Relaxed structures from a DFT study of the aqueous cleavage of the Si-Si bond of SiH2(OH)-SiF3 (a cluster model of silicon) by F⁻; 3 further explicit waters

They can include metastable forms and fragments. Learned potentials proposed many of the starting structures.

The reactants' complex (4 F, 9 H, 4 O and 2 Si atoms, charge -1, singlet), relaxed in B3LYP-D4 in a continuum of water:
19
pbc="F F F"
O -0.68 0.065 -1.634
Si 0.527 -1.052 -1.668
Si 1.223 -1.581 0.508
F 0.431 -0.947 1.758
F 2.798 -1.61 0.851
F 0.872 -3.159 0.735
F -0.224 2.2 -0.397
O -2.778 -0.483 0.251
O -1.795 1.758 1.647
O 1.833 0.85 0.353
H -0.514 0.961 -1.181
H 1.723 -0.602 -2.423
H -0.032 -2.27 -2.3
H -2.509 0.26 0.837
H -2.155 -0.399 -0.498
H -1.167 1.969 0.903
H -1.229 1.497 2.388
H 1.095 1.472 0.091
H 2.582 1.071 -0.221

The products' complex (4 F, 9 H, 4 O and 2 Si atoms, charge -1, singlet), relaxed in B3LYP-D4 in a continuum of water:
19
pbc="F F F"
O -0.343 -0.584 1.765
Si -1.005 0.761 2.265
Si -0.138 1.658 -1.441
F 0.945 2.022 -0.333
F -1.107 2.912 -1.6
F 0.685 1.591 -2.809
F -1.534 1.682 0.99
O 1.939 -0.846 0.505
O 1.008 -2.128 -1.714
O -1.407 -2.165 -0.153
H -0.834 0.408 -1.232
H -2.247 0.582 3.065
H -0.079 1.686 2.972
H 2.32 0.035 0.379
H 1.416 -1.607 -0.975
H 1.028 -1.538 -2.483
H 1.081 -0.695 1.017
H -0.663 -2.197 -0.789
H -1.065 -1.577 0.573

An intermediate (4 F, 9 H, 4 O and 2 Si atoms, charge -1, singlet), relaxed in B3LYP-D4 in a continuum of water:
19
pbc="F F F"
O -0.067 -0.961 -0.365
Si -1.725 -1.217 -0.348
Si -2.192 1.206 -1.084
F -3.807 1.542 -1.143
F -1.75 1.73 -2.585
F -1.682 2.504 -0.192
F -1.501 -2.847 0.135
O 1.783 -1.783 1.434
O 1.118 1.484 -0.637
O 3.043 0.643 1.134
H 0.281 -0.05 -0.523
H -2.44 -1.594 -1.596
H -2.534 -0.881 0.854
H 2.286 -2.522 1.061
H 1.072 -1.592 0.769
H 1.83 1.285 0.022
H 0.598 2.201 -0.241
H 3.033 1.101 1.988
H 2.654 -0.25 1.315

An intermediate (4 F, 9 H, 4 O and 2 Si atoms, charge -1, singlet), relaxed in B3LYP-D4 in a continuum of water:
19
pbc="F F F"
O -0.923 1.205 0.163
Si -1.32 1.925 -1.243
Si 1.445 -1.416 -2.313
F 2.352 -1.084 -0.904
F 0.205 -2.248 -1.483
F 0.643 0.073 -2.316
F -2.458 3.048 -0.902
O -1.336 -1.332 0.642
O 0.56 -1.315 2.651
O 1.663 0.705 1.128
H -0.847 -1.739 -0.101
H -0.192 2.71 -1.77
H -1.968 1.01 -2.198
H 1.021 -0.558 2.21
H -1.158 0.236 0.331
H 0.246 -0.963 3.497
H -0.724 -1.419 1.415
H 1.994 0.135 0.406
H 0.8 1.027 0.788

An intermediate (4 F, 9 H, 4 O and 2 Si atoms, charge -1, singlet), relaxed in B3LYP-D4 in a continuum of water:
19
pbc="F F F"
O -1.144 -0.209 -1.174
Si 0.14 -0.7 -2.116
Si -0.127 3.001 1.316
F 0.536 1.893 2.427
F 1.079 2.746 0.131
F -1.203 1.868 0.629
F -0.803 -1.444 -3.291
O -1.441 -1.961 1.015
O 1.479 0.146 -0.69
O 0.976 -0.812 1.771
H -1.021 0.535 -0.551
H 0.768 0.305 -2.992
H 0.845 -1.921 -1.689
H 1.363 -0.259 0.218
H -1.51 -1.4 0.212
H -2.217 -1.733 1.549
H 1.405 1.112 -0.538
H 0.777 0.063 2.156
H 0.095 -1.229 1.615

A reactant or product on its own (3 F, 3 H, 1 O and 2 Si atoms, singlet), relaxed in B3LYP-D4 in a continuum of water:
9
pbc="F F F"
O 0.726 1.926 -0.126
Si 1.017 0.336 0.21
Si -0.917 -0.915 -0.255
F -1.42 -0.778 -1.772
F -0.752 -2.492 -0.01
F -2.179 -0.48 0.635
H 0.068 2.417 0.393
H 1.367 0.093 1.629
H 2.088 -0.108 -0.704
